Relaxed surfaces of K3VSe4 (Pnma)

Miller indices refer to the conventional cell with roughly a = 9.4 Å, b = 10.9 Å, c = 9.4 Å. A slab's termination, or an adsorbate's site, needn't be the most stable one. Unless it was free, the lattice is the bulk crystal's, which may come from another functional.

A (001) slab (12 K, 16 Se and 4 V atoms), relaxed in r2SCAN+rVV10:
32
Lattice="9.4414 0 0 0 10.8346 0 0 0 25.1274" pbc="T T F"
Se 2.988 2.709 7.698
K 4.985 0.292 8.452
K 4.985 5.126 8.452
K 1.09 8.126 9.436
Se 4.533 8.126 9.56
Se 7.776 6.236 9.703
Se 7.776 10.016 9.703
V 2.815 2.709 9.951
V 6.687 8.126 10.355
Se 1.726 0.823 10.604
Se 1.726 4.594 10.604
Se 4.942 2.709 10.894
K 8.359 2.709 10.943
K 4.276 5.859 12.243
K 4.276 10.393 12.243
Se 1.889 8.126 12.509
Se 6.61 8.126 12.619
K 8.996 5.859 12.884
K 8.996 10.393 12.884
Se 0.221 2.709 14.233
K 3.638 2.709 14.184
Se 6.447 0.823 14.523
Se 6.447 4.594 14.523
V 1.966 8.126 14.773
V 7.536 2.709 15.176
Se 3.056 6.236 15.424
Se 3.056 10.016 15.424
Se 9.254 8.126 15.567
K 5.811 8.126 15.691
K 0.265 0.292 16.676
K 0.265 5.126 16.676
Se 7.709 2.709 17.43

A (001) slab with H added as an adsorbate (1 H, 12 K, 16 Se and 4 V atoms, net moment 1 μB), relaxed in r2SCAN+rVV10 with the first 16 atoms held:
33
Lattice="9.4414 0 0 0 10.8346 0 0 0 25.1274" pbc="T T F"
Se 2.988 2.709 6.448
K 4.985 0.292 7.202
K 4.985 5.126 7.202
K 1.09 8.126 8.186
Se 4.533 8.126 8.31
Se 7.776 6.236 8.453
Se 7.776 10.016 8.453
V 2.815 2.709 8.701
V 6.687 8.126 9.105
Se 1.726 0.823 9.354
Se 1.726 4.594 9.354
Se 4.942 2.709 9.644
K 8.359 2.709 9.693
K 4.276 5.859 10.993
K 4.276 10.393 10.993
Se 1.889 8.126 11.259
Se 6.607 8.126 11.364
K 8.967 5.844 11.65
K 8.964 10.408 11.651
K 3.49 2.715 12.841
Se 0.175 2.708 13.114
Se 6.341 0.754 13.369
Se 6.345 4.668 13.375
V 1.944 8.123 13.522
V 7.373 2.709 13.908
Se 3.024 6.236 14.187
Se 3.029 10.006 14.191
Se 9.219 8.126 14.291
K 5.785 8.118 14.416
K 0.23 0.243 15.368
K 0.222 5.172 15.366
Se 7.862 2.708 16.332
H 6.514 2.714 16.906

A (001) slab with H added as an adsorbate (1 H, 12 K, 16 Se and 4 V atoms, net moment 1 μB), relaxed in r2SCAN+rVV10 with the first 16 atoms held:
33
Lattice="9.4414 0 0 0 10.8346 0 0 0 25.1274" pbc="T T F"
Se 2.988 2.709 6.448
K 4.985 0.292 7.202
K 4.985 5.126 7.202
K 1.09 8.126 8.186
Se 4.533 8.126 8.31
Se 7.776 6.236 8.453
Se 7.776 10.016 8.453
V 2.815 2.709 8.701
V 6.687 8.126 9.105
Se 1.726 0.823 9.354
Se 1.726 4.594 9.354
Se 4.942 2.709 9.644
K 8.359 2.709 9.693
K 4.276 5.859 10.993
K 4.276 10.393 10.993
Se 1.889 8.126 11.259
Se 6.598 8.128 11.367
K 9.005 10.351 11.625
K 8.951 5.818 11.685
K 3.35 2.821 12.755
Se 0.034 2.65 12.964
Se 6.443 0.766 13.352
Se 6.284 4.721 13.399
V 1.927 8.094 13.525
V 7.396 2.874 14.146
Se 2.953 6.166 14.143
Se 3.05 9.949 14.233
H 5.318 0.52 14.275
Se 9.215 8.125 14.306
K 5.772 7.879 14.467
K 0.225 0.333 15.404
K 0.249 5.127 15.501
Se 7.714 2.737 16.382

A (001) slab (12 K, 16 Se and 4 V atoms), relaxed in HSE06+D4 with the first 16 atoms held:
32
Lattice="9.4414 0 0 0 10.8346 0 0 0 25.1274" pbc="T T F"
Se 2.988 2.709 6.448
K 4.985 0.292 7.202
K 4.985 5.126 7.202
K 1.09 8.126 8.186
Se 4.533 8.126 8.31
Se 7.776 6.236 8.453
Se 7.776 10.016 8.453
V 2.815 2.709 8.701
V 6.687 8.126 9.105
Se 1.726 0.823 9.354
Se 1.726 4.594 9.354
Se 4.942 2.709 9.644
K 8.359 2.709 9.693
K 4.276 5.859 10.993
K 4.276 10.393 10.993
Se 1.889 8.126 11.259
Se 6.617 8.126 11.35
K 8.998 5.851 11.654
K 8.998 10.401 11.654
K 3.652 2.709 12.947
Se 0.205 2.709 12.986
Se 6.446 0.839 13.284
Se 6.446 4.578 13.284
V 1.958 8.126 13.509
V 7.535 2.709 13.924
Se 3.044 6.255 14.161
Se 3.044 9.997 14.161
Se 9.263 8.126 14.31
K 5.791 8.126 14.433
K 0.272 0.284 15.449
K 0.272 5.133 15.449
Se 7.709 2.709 16.162

A (001) slab with H added as an adsorbate (1 H, 12 K, 16 Se and 4 V atoms, net moment 1 μB), relaxed in HSE06+D4 with the first 16 atoms held:
33
Lattice="9.4414 0 0 0 10.8346 0 0 0 25.1274" pbc="T T F"
Se 2.988 2.709 6.448
K 4.985 0.292 7.202
K 4.985 5.126 7.202
K 1.09 8.126 8.186
Se 4.533 8.126 8.31
Se 7.776 6.236 8.453
Se 7.776 10.016 8.453
V 2.815 2.709 8.701
V 6.687 8.126 9.105
Se 1.726 0.823 9.354
Se 1.726 4.594 9.354
Se 4.942 2.709 9.644
K 8.359 2.709 9.693
K 4.276 5.859 10.993
K 4.276 10.393 10.993
Se 1.889 8.126 11.259
Se 6.61 8.126 11.347
K 8.974 5.837 11.667
K 8.974 10.415 11.667
K 3.52 2.71 12.874
Se 0.186 2.708 13.153
Se 6.349 0.761 13.388
Se 6.35 4.656 13.385
V 1.943 8.126 13.508
V 7.382 2.708 13.911
Se 3.019 6.261 14.187
Se 3.019 9.991 14.187
Se 9.229 8.127 14.271
K 5.768 8.125 14.412
K 0.237 0.218 15.413
K 0.235 5.202 15.413
Se 7.882 2.708 16.334
H 6.532 2.711 16.901
